Relaxed crystal structures

YSiTe3 (P-1), relaxed in r2SCAN+rVV10:
{"group": "P-1", "cell": {"a": 7.394, "b": 7.42, "c": 7.939, "alpha": 91.28, "beta": 116.54, "gamma": 116.07}, "sites": [["Y", "2i", 0.171, 0.3265, 0.4967], ["Si", "2i", 0.3264, 0.8433, 0.444], ["Te", "2i", 0.0092, 0.1005, 0.7664], ["Te", "2i", 0.3198, 0.5791, 0.2327], ["Te", "2i", 0.3299, 0.7479, 0.7497]]}

Ca3Y2Te6 (C2/m), relaxed in r2SCAN+rVV10:
{"group": "C2/m", "cell": {"a": 7.679, "b": 13.298, "c": 7.622, "beta": 109.58}, "sites": [["Y", "4g", 0, 0.1678, 0], ["Ca", "2c", 0, 0, 0.5], ["Ca", "4h", 0, 0.3363, 0.5], ["Te", "4i", 0.2412, 0, 0.2416], ["Te", "8j", 0.2512, 0.3301, 0.2425]]}

K2YTe3 (P2/m), relaxed in r2SCAN:
{"group": "P2/m", "cell": {"a": 7.652, "b": 4.614, "c": 13.361, "beta": 101.98}, "sites": [["Y", "1a", 0, 0, 0], ["Y", "1e", 0.5, 0.5, 0], ["Te", "2m", 0.7116, 0, 0.1301], ["Te", "2n", 0.2094, 0.5, 0.1309], ["K", "2m", 0.4331, 0, 0.3047], ["K", "2n", 0.937, 0.5, 0.3208], ["Te", "2m", 0.181, 0, 0.4975]]}

Y2ZnTe4 (Pnma), relaxed in r2SCAN+rVV10:
{"group": "Pnma", "cell": {"a": 15.109, "b": 8.724, "c": 7.087}, "sites": [["Y", "4a", 0, 0, 0], ["Y", "4c", 0.2564, 0.25, 0.0036], ["Zn", "4c", 0.0876, 0.25, 0.3952], ["Te", "4c", 0.0884, 0.25, 0.7637], ["Te", "4c", 0.4239, 0.25, 0.2449], ["Te", "8d", 0.1674, 0.0051, 0.2475]]}

Y2Ge3Te6 (C2/m), relaxed in r2SCAN+rVV10:
{"group": "C2/m", "cell": {"a": 7.394, "b": 12.803, "c": 7.528, "beta": 109.03}, "sites": [["Y", "4g", 0, 0.1629, 0], ["Ge", "2c", 0, 0, 0.5], ["Ge", "4h", 0, 0.3208, 0.5], ["Te", "4i", 0.2476, 0, 0.2538], ["Te", "8j", 0.246, 0.1679, 0.7394]]}

Y2Sn3Te6 (C2/m), relaxed in r2SCAN+rVV10:
{"group": "C2/m", "cell": {"a": 7.653, "b": 13.187, "c": 7.769, "beta": 108.81}, "sites": [["Y", "4g", 0, 0.1645, 0], ["Sn", "2c", 0, 0, 0.5], ["Sn", "4h", 0, 0.3291, 0.5], ["Te", "4i", 0.239, 0, 0.2349], ["Te", "8j", 0.2479, 0.1706, 0.7551]]}
